Relaxed structures: Hf4AuS8

One point defect at a time was put into Hf4AuS8: S vacancy (4-fold site); Au-on-Hf antisite; Au interstitial. The perfect cell has 26 atoms. Its lattice was held, and the atoms relaxed.

Hf4AuS8 (I-4m2), relaxed in r2SCAN:
{"group": "I-4m2", "cell": {"a": 7.425, "c": 10.501}, "sites": [["Au", "2a", 0, 0, 0], ["Hf", "8i", 0, 0.2439, 0.6218], ["S", "8i", 0, 0.2401, 0.3797], ["S", "8i", 0, 0.2677, 0.8663]]}

Hf4AuS8 (I-4m2), relaxed in PBEsol:
{"group": "I-4m2", "cell": {"a": 7.345, "c": 10.387}, "sites": [["Au", "2a", 0, 0, 0], ["Hf", "8i", 0, 0.2435, 0.6217], ["S", "8i", 0, 0.2431, 0.3782], ["S", "8i", 0, 0.2663, 0.867]]}

A neutral S vacancy (4-fold site) in Hf4AuS8 (I-4m2), 26-atom cell, relaxed in r2SCAN:
25
Lattice="0 -5.2503 -5.2503 0 -5.2503 5.2503 -10.5006 0 0" pbc="T T T"
Hf -4.08 -3.993 -3.967
S -6.639 -6.58 -1.407
Hf -9.183 -6.46 -1.361
S -3.935 -3.832 -1.419
S -1.284 -6.451 -1.312
S -9.302 -3.917 -1.333
Hf -1.356 -3.918 -1.332
Hf -4.08 -1.284 -1.258
S -6.577 -9.207 1.208
S -9.252 -6.451 1.201
Hf -1.222 -6.451 1.2
Au -4.109 -6.407 1.156
Hf -9.183 -3.889 1.21
S -1.284 -3.938 1.2
S -4.038 -1.237 1.237
S -1.504 -9.002 1.342
S -6.639 -3.844 1.33
S -9.16 -1.332 1.332
Hf -6.614 -1.285 1.285
S -1.504 -6.592 3.752
S -9.147 -3.781 3.781
Hf -6.579 -3.893 3.893
S -6.577 -6.458 3.957
S -4.031 -3.987 3.987
Au -0.122 -5.172 5.172

A neutral S vacancy (4-fold site) in Hf4AuS8 (I-4m2), 26-atom cell, relaxed in PBEsol:
25
Lattice="0 -5.1936 -5.1936 0 -5.1936 5.1936 -10.3871 0 0" pbc="T T T"
Hf -4.048 -3.947 -3.918
S -6.542 -6.494 -1.373
S -3.909 -3.812 -1.381
Hf -9.074 -6.385 -1.347
S -1.276 -6.396 -1.315
S -9.188 -3.855 -1.338
Hf -1.342 -3.875 -1.318
Hf -4.048 -1.276 -1.246
Au -4.078 -6.324 1.131
S -6.532 -9.096 1.209
S -9.133 -6.396 1.202
Hf -1.206 -6.375 1.182
S -1.276 -3.878 1.202
Hf -9.074 -3.847 1.192
S -3.981 -1.237 1.237
S -1.49 -8.91 1.318
S -6.542 -3.821 1.3
S -9.071 -1.307 1.307
Hf -6.542 -1.275 1.275
S -1.49 -6.511 3.717
S -9.057 -3.745 3.745
S -6.532 -6.402 3.903
Hf -6.507 -3.853 3.853
S -3.973 -3.936 3.936
Au -0.12 -5.114 5.114

A neutral Au-on-Hf antisite in Hf4AuS8 (I-4m2), 26-atom cell, relaxed in r2SCAN:
26
Lattice="0 -5.2503 -5.2503 0 -5.2503 5.2503 -10.5006 0 0" pbc="T T T"
S -6.486 -3.979 -3.84
S -1.383 -3.836 -3.811
S -6.634 -6.837 -1.451
S -3.848 -3.845 -1.405
S -1.383 -1.44 -1.414
Hf -9.2 -6.562 -1.285
S -1.27 -6.504 -1.251
S -9.266 -3.998 -1.253
Hf -1.333 -3.973 -1.277
S -6.486 -1.41 -1.271
Au -5.728 -5.132 -0.118
Hf -3.983 -9.182 1.203
Hf -6.526 -1.196 1.196
S -4.001 -1.228 1.228
S -9.267 -6.509 1.258
Hf -1.325 -6.525 1.274
Hf -9.2 -3.965 1.312
S -1.27 -3.999 1.254
S -3.875 -6.607 1.357
S -9.097 -1.379 1.379
S -6.634 -3.8 1.587
S -9.341 -3.757 3.757
Hf -3.983 -6.453 3.931
S -3.552 -4.028 4.028
Au -6.208 -4.127 4.127
Au -10.48 -5.237 5.237

A neutral Au-on-Hf antisite in Hf4AuS8 (I-4m2), 26-atom cell, relaxed in PBEsol:
26
Lattice="0 -5.1936 -5.1936 0 -5.1936 5.1936 -10.3871 0 0" pbc="T T T"
S -6.443 -3.917 -3.757
S -1.372 -3.8 -3.779
S -6.548 -6.791 -1.43
S -3.836 -3.815 -1.379
S -1.372 -1.414 -1.393
Hf -9.095 -6.469 -1.278
S -1.264 -6.452 -1.255
S -9.159 -3.926 -1.267
Hf -1.335 -3.928 -1.265
S -6.443 -1.437 -1.276
Au -5.615 -5.113 -0.08
Hf -3.958 -9.081 1.192
Hf -6.468 -1.174 1.174
S -3.954 -1.223 1.223
S -3.864 -6.518 1.324
S -9.165 -6.444 1.25
Hf -1.318 -6.447 1.253
Hf -9.095 -3.916 1.275
S -1.264 -3.939 1.259
S -9.021 -1.347 1.347
S -6.548 -3.763 1.598
S -9.192 -3.717 3.717
Hf -3.958 -6.386 3.887
S -3.496 -3.964 3.964
Au -6.058 -4.127 4.127
Au -10.383 -5.152 5.152

A neutral Au interstitial in Hf4AuS8 (I-4m2), 26-atom cell, relaxed in r2SCAN:
27
Lattice="0 -5.2503 -5.2503 0 -5.2503 5.2503 -10.5006 0 0" pbc="T T T"
Au -0.03 -5.207 -5.207
S -6.504 -3.982 -3.982
Hf -6.529 -6.529 -3.886
S -3.995 -6.481 -3.934
Hf -3.948 -3.938 -3.938
S -9.116 -6.597 -3.817
S -1.416 -3.793 -3.793
Au -7.916 -2.582 -2.582
S -3.921 -3.793 -1.371
S -1.417 -1.369 -1.369
S -9.116 -9.068 -1.347
Hf -6.529 -9.136 -1.278
S -6.723 -6.597 -1.347
Hf -9.31 -6.528 -1.278
S -3.995 -9.184 -1.23
S -1.343 -6.479 -1.229
S -9.333 -3.981 -1.183
Hf -1.389 -3.937 -1.226
S -6.504 -1.182 -1.182
Hf -3.948 -1.226 -1.226
Au -5.305 -5.208 0.042
Hf -1.389 -6.476 1.313
S -9.333 -6.433 1.269
S -1.341 -3.933 1.317
Hf -9.308 -3.887 1.364
S -6.721 -3.818 1.433
S -3.921 -6.621 1.457

A neutral Au interstitial in Hf4AuS8 (I-4m2), 26-atom cell, relaxed in PBEsol:
27
Lattice="0 -5.1936 -5.1936 0 -5.1936 5.1936 -10.3871 0 0" pbc="T T T"
Au -0.02 -5.151 -5.151
S -3.92 -6.428 -3.873
S -6.435 -3.93 -3.93
Hf -3.892 -3.897 -3.897
S -9.011 -6.517 -3.784
Hf -6.436 -6.458 -3.844
S -1.38 -3.758 -3.758
Au -7.834 -2.554 -2.554
S -3.899 -3.758 -1.35
S -1.38 -1.351 -1.351
S -9.011 -8.978 -1.324
Hf -6.436 -9.037 -1.264
Hf -9.229 -6.458 -1.265
S -6.655 -6.517 -1.324
S -3.92 -9.067 -1.235
S -1.358 -6.429 -1.235
S -9.232 -3.93 -1.178
Hf -1.387 -3.898 -1.211
S -6.434 -1.178 -1.178
Hf -3.892 -1.211 -1.211
Au -5.26 -5.15 0.043
S -9.232 -6.372 1.264
Hf -1.387 -6.405 1.296
S -1.359 -3.873 1.32
S -3.899 -6.544 1.436
Hf -9.23 -3.843 1.35
S -6.656 -3.784 1.409
